Relaxed crystal structures

Nb3N4 (Fd-3m), relaxed in r2SCAN:
{"group": "Fd-3m", "origin": 2, "cell": {"a": 8.778}, "sites": [["Nb", "8a", 0.125, 0.125, 0.125], ["Nb", "16d", 0.5, 0.5, 0.5], ["N", "32e", 0.2537, 0.2537, 0.2537]]}

Nb3N4 (Pnnm), relaxed in r2SCAN:
{"group": "Pnnm", "cell": {"a": 5.223, "b": 10.275, "c": 3.021}, "sites": [["Nb", "2a", 0, 0, 0], ["Nb", "4g", 0.3622, 0.2381, 0], ["N", "4g", 0.7083, 0.1358, 0], ["N", "4g", 0.6801, 0.3839, 0]]}

Nb3N4 (I4/mmm), relaxed in r2SCAN:
{"group": "I4/mmm", "cell": {"a": 4.286, "c": 8.576}, "sites": [["Nb", "2b", 0, 0, 0.5], ["Nb", "4d", 0, 0.5, 0.25], ["N", "4c", 0, 0.5, 0], ["N", "4e", 0, 0, 0.2473]]}

Nb3N4 (Cmcm), relaxed in r2SCAN:
{"group": "Cmcm", "cell": {"a": 2.973, "b": 10.206, "c": 10.048}, "sites": [["Nb", "4c", 0, 0.3584, 0.25], ["Nb", "8f", 0, 0.1259, 0.0839], ["N", "4c", 0, 0.0109, 0.25], ["N", "4b", 0, 0.5, 0], ["N", "8f", 0, 0.2255, 0.6183]]}

Nb3N4 (P-31m), relaxed in r2SCAN:
{"group": "P-31m", "cell": {"a": 5.225, "c": 10.26}, "sites": [["Nb", "2c", "1/3", "2/3", 0], ["Nb", "1b", 0, 0, 0.5], ["Nb", "6k", 0.338, 0, 0.2534], ["N", "6k", 0.664, 0, 0.1205], ["N", "6k", 0.685, 0, 0.3703]]}

Nb3N4 (Pbcn), relaxed in r2SCAN:
{"group": "Pbcn", "cell": {"a": 10.375, "b": 5.992, "c": 5.196}, "sites": [["Nb", "4c", 0, 0.1573, 0.25], ["Nb", "8d", 0.2542, 0.1227, 0.5788], ["N", "8d", 0.1231, 0.121, 0.9207], ["N", "8d", 0.127, 0.6352, 0.9081]]}

Nb3N4 (P63/m), relaxed in r2SCAN:
{"group": "P6_3/m", "cell": {"a": 5.245, "c": 20.08}, "sites": [["Nb", "4f", "1/3", "2/3", -0.0154], ["Nb", "4f", "1/3", "2/3", 0.1272], ["Nb", "4e", 0, 0, 0.1113], ["Nb", "6h", 0.3423, 0.0094, 0.25], ["N", "12i", 0.3253, 0.9793, 0.06], ["N", "12i", 0.6714, -0.0081, 0.1842]]}

Nb3N4 (C2/m), relaxed in r2SCAN:
{"group": "C2/m", "cell": {"a": 10.14, "b": 3.082, "c": 5.366, "beta": 103.08}, "sites": [["Nb", "2d", 0, 0.5, 0.5], ["Nb", "4i", 0.2693, 0, 0.7703], ["N", "4i", 0.6367, 0, 0.8564], ["N", "4i", 0.8776, 0, 0.6207]]}

Nb3N4 (P-3), relaxed in r2SCAN:
{"group": "P-3", "cell": {"a": 5.239, "c": 20.066}, "sites": [["Nb", "2d", "1/3", "2/3", -0.0137], ["Nb", "2d", "1/3", "2/3", 0.1343], ["Nb", "2c", 0, 0, 0.1045], ["Nb", "2c", 0, 0, 0.2472], ["Nb", "2d", "2/3", "1/3", 0.2315], ["Nb", "6g", 0.6664, -0.0052, 0.3712], ["Nb", "2d", "1/3", "2/3", 0.5018], ["N", "6g", 0.3332, 0.9754, 0.0605], ["N", "6g", 0.6876, 0.0087, 0.1809], ["N", "6g", 0.3401, 0.0111, 0.3055], ["N", "6g", 0.3383, 0.0011, 0.4373]]}

Nb3N4 (Cmcm), no spin, relaxed in r2SCAN:
{"group": "Cmcm", "cell": {"a": 9.223, "b": 5.166, "c": 20.243}, "sites": [["Nb", "8e", 0.3487, 0, 0], ["Nb", "16h", 0.3405, 0.6399, 0.1205], ["Nb", "4c", 0, 0.3153, 0.25], ["Nb", "8g", 0.3372, 0.3001, 0.25], ["N", "8f", 0, 0.3113, 0.0631], ["N", "16h", 0.3185, 0.3202, 0.0617], ["N", "8f", 0, -0.025, 0.1852], ["N", "16h", 0.3269, -0.0311, 0.1848]]}

Nb2N3 (Immm), no spin, relaxed in r2SCAN:
{"group": "Immm", "cell": {"a": 3.085, "b": 9.866, "c": 3.961}, "sites": [["Nb", "4g", 0, 0.3534, 0], ["N", "2c", 0, 0, 0.5], ["N", "4h", 0, 0.3051, 0.5]]}

Nb3N4 (C2/m), relaxed in r2SCAN:
{"group": "C2/m", "cell": {"a": 9.798, "b": 4.223, "c": 8.71, "beta": 116.69}, "sites": [["Nb", "4i", 0.6176, 0, 0.9417], ["Nb", "4i", 0.868, 0, 0.305], ["Nb", "4i", 0.6356, 0, 0.4293], ["N", "4i", 0.6279, 0, 0.188], ["N", "4i", 0.1404, 0, 0.9412], ["N", "4i", 0.3848, 0, 0.318], ["N", "4i", 0.118, 0, 0.4316]]}

Nb3N4 (Cmcm), relaxed in r2SCAN:
{"group": "Cmcm", "cell": {"a": 9.223, "b": 5.166, "c": 20.243}, "sites": [["Nb", "8e", 0.3487, 0, 0], ["Nb", "16h", 0.3405, 0.6398, 0.1205], ["Nb", "4c", 0, 0.3153, 0.25], ["Nb", "8g", 0.3372, 0.3001, 0.25], ["N", "8f", 0, 0.3113, 0.0631], ["N", "16h", 0.3185, 0.3202, 0.0617], ["N", "8f", 0, -0.025, 0.1852], ["N", "16h", 0.3269, -0.0311, 0.1848]]}

Nb3N4 (C2/m), relaxed in r2SCAN:
{"group": "C2/m", "cell": {"a": 5.171, "b": 9.238, "c": 20.355, "beta": 96.48}, "sites": [["Nb", "4g", 0, 0.343, 0], ["Nb", "8j", 0.6852, 0.3483, 0.1206], ["Nb", "8j", 0.3869, 0.3425, 0.2412], ["Nb", "4i", 0.1213, 0, 0.3727], ["Nb", "8j", 0.1057, 0.3378, 0.3728], ["Nb", "4h", 0.5, 0.3353, 0.5], ["N", "4i", 0.3513, 0, 0.0602], ["N", "8j", 0.3489, 0.3186, 0.0614], ["N", "4i", 0.0346, 0, 0.1845], ["N", "8j", 0.0447, 0.3184, 0.1848], ["N", "4i", 0.7551, 0, 0.3085], ["N", "8j", 0.7432, 0.3253, 0.3077], ["N", "4i", 0.8135, 0, 0.4387], ["N", "8j", 0.8032, 0.3286, 0.4382]]}

Nb3N4 (C2/m), relaxed in r2SCAN:
{"group": "C2/m", "cell": {"a": 5.168, "b": 9.224, "c": 20.318, "beta": 94.63}, "sites": [["Nb", "8j", 0.6993, 0.3452, 0.0592], ["Nb", "8j", 0.0976, 0.3401, 0.1817], ["Nb", "4i", 0.4552, 0, 0.311], ["Nb", "8j", 0.4708, 0.3374, 0.3111], ["Nb", "8j", 0.156, 0.3458, 0.4404], ["N", "2a", 0, 0, 0], ["N", "4g", 0, 0.3206, 0], ["N", "4i", 0.4056, 0, 0.1243], ["N", "8j", 0.3949, 0.317, 0.1232], ["N", "4i", 0.7775, 0, 0.246], ["N", "8j", 0.7835, 0.327, 0.2461], ["N", "4i", 0.8149, 0, 0.3754], ["N", "8j", 0.8189, 0.3264, 0.3765], ["N", "2d", 0.5, 0, 0.5], ["N", "4h", 0.5, 0.3192, 0.5]]}

Nb3N4 (C2/m), no spin, relaxed in r2SCAN:
{"group": "C2/m", "cell": {"a": 5.185, "b": 9.465, "c": 10.148, "beta": 102.49}, "sites": [["Nb", "4g", 0, 0.3477, 0], ["Nb", "8j", 0.7394, 0.3473, 0.2432], ["Nb", "2d", 0.5, 0, 0.5], ["Nb", "4h", 0.5, 0.3517, 0.5], ["N", "4i", 0.3668, 0, 0.1264], ["N", "8j", 0.3705, 0.3141, 0.124], ["N", "4i", 0.0947, 0, 0.3637], ["N", "8j", 0.1161, 0.3255, 0.3795]]}

Nb3N4 (C2/m), no spin, relaxed in r2SCAN:
{"group": "C2/m", "cell": {"a": 5.235, "b": 9.064, "c": 19.438, "beta": 95.15}, "sites": [["Nb", "4g", 0, 0.3332, 0], ["Nb", "4i", 0.3678, 0, 0.1331], ["Nb", "8j", 0.3827, 0.3383, 0.1331], ["Nb", "8j", 0.09, 0.3332, 0.2704], ["Nb", "4i", 0.8046, 0, 0.3987], ["Nb", "8j", 0.797, 0.3358, 0.3987], ["N", "4i", 0.6804, 0, 0.0646], ["N", "8j", 0.6921, 0.3295, 0.0646], ["N", "4i", 0.7198, 0, 0.2015], ["N", "8j", 0.7408, 0.3264, 0.2015], ["N", "4i", 0.4432, 0, 0.3313], ["N", "8j", 0.4442, 0.3337, 0.3314], ["N", "4i", 0.4897, 0, 0.4643], ["N", "8j", 0.4873, 0.3316, 0.4643]]}

Nb3N4 (C2/c), no spin, relaxed in r2SCAN:
{"group": "C2/c", "cell": {"a": 9.219, "b": 5.163, "c": 21.156, "beta": 106.88}, "sites": [["Nb", "8f", 0.3488, -0.0005, 0.0002], ["Nb", "8f", 0.4203, 0.6393, 0.1214], ["Nb", "8f", 0.738, 0.6405, 0.1195], ["Nb", "4e", 0, 0.7982, 0.25], ["Nb", "8f", 0.3312, 0.8071, 0.2504], ["N", "8f", 0.0414, 0.3107, 0.0628], ["N", "8f", 0.3589, 0.3202, 0.0616], ["N", "8f", 0.7227, 0.3198, 0.0618], ["N", "8f", 0.1227, 0.9707, 0.1853], ["N", "8f", 0.4518, 0.9687, 0.1848], ["N", "8f", 0.7948, 0.9714, 0.1847]]}
